Relaxed surfaces of Cu2CdSnSe2S2 (C2)

Miller indices refer to the conventional cell with roughly a = 12.6 Å, b = 5.8 Å, c = 5.8 Å, beta = 116.7°. A slab's termination, or an adsorbate's site, needn't be the most stable one. Unless it was free, the lattice is the bulk crystal's, which may come from another functional.

A (100) slab with O added as an adsorbate (Cd2Cu4OS4Se4Sn2), relaxed in RPBE with the first 11 atoms held:
17
Lattice="5.836 0 0 0 5.8614 0 0 0 25.8385" pbc="T T F"
Cu 0.058 2.919 7.069
Se 4.363 4.602 7.11
S 1.506 1.341 7.269
Sn 0.039 0.054 8.819
Cd 2.895 2.994 8.769
S 1.412 4.495 10.374
Se 4.408 1.48 10.451
Cu 5.81 3.181 11.664
Cu 2.892 5.749 11.674
Se 1.49 1.588 12.887
S 4.33 4.435 12.965
Sn 2.984 2.981 14.449
Cd 5.758 0.201 14.669
O 1.351 3.915 15.211
S 4.361 1.93 16.174
Cu 2.784 0.53 16.617
Se 1.158 4.838 16.859

A (100) slab with O added as an adsorbate (Cd2Cu4OS4Se4Sn2), relaxed in RPBE with the first 11 atoms held:
17
Lattice="5.836 0 0 0 5.8614 0 0 0 25.8385" pbc="T T F"
Cu 0.058 2.919 7.069
Se 4.363 4.602 7.11
S 1.506 1.341 7.269
Sn 0.039 0.054 8.819
Cd 2.895 2.994 8.769
S 1.412 4.495 10.374
Se 4.408 1.48 10.451
Cu 5.81 3.181 11.664
Cu 2.892 5.749 11.674
Se 1.49 1.588 12.887
S 4.33 4.435 12.965
Sn 2.927 3.035 14.523
Cd 5.808 0.054 14.569
S 4.658 1.967 15.953
Se 1.254 4.192 16.368
Cu 3.352 0.567 16.828
O 2.264 5.111 17.497

A (100) slab with O added as an adsorbate (Cd2Cu4OS4Se4Sn2), relaxed in RPBE with the first 11 atoms held:
17
Lattice="5.836 0 0 0 5.8614 0 0 0 25.8385" pbc="T T F"
Cu 0.058 2.919 7.069
Se 4.363 4.602 7.11
S 1.506 1.341 7.269
Sn 0.039 0.054 8.819
Cd 2.895 2.994 8.769
S 1.412 4.495 10.374
Se 4.408 1.48 10.451
Cu 5.81 3.181 11.664
Cu 2.892 5.749 11.674
Se 1.49 1.588 12.887
S 4.33 4.435 12.965
Sn 3.003 2.986 14.516
Cd 0.039 0.018 14.566
S 4.672 1.848 16.122
Se 1.301 4.1 16.195
Cu 2.699 5.677 16.893
O 3.843 1.21 17.343

A (100) slab with CO added as an adsorbate (CCd2Cu4OS4Se4Sn2), relaxed in RPBE with the first 11 atoms held:
18
Lattice="5.836 0 0 0 5.8614 0 0 0 25.8385" pbc="T T F"
Cu 0.058 2.919 7.069
Se 4.363 4.602 7.11
S 1.506 1.341 7.269
Sn 0.039 0.054 8.819
Cd 2.895 2.994 8.769
S 1.412 4.495 10.374
Se 4.408 1.48 10.451
Cu 5.81 3.181 11.664
Cu 2.892 5.749 11.674
Se 1.49 1.588 12.887
S 4.33 4.435 12.965
Sn 2.959 3.004 14.505
Cd 5.82 0.08 14.55
S 4.382 1.676 16.04
Se 1.531 4.421 16.176
Cu 3.285 5.847 17.062
C 3.813 5.344 18.765
O 4.113 4.988 19.815
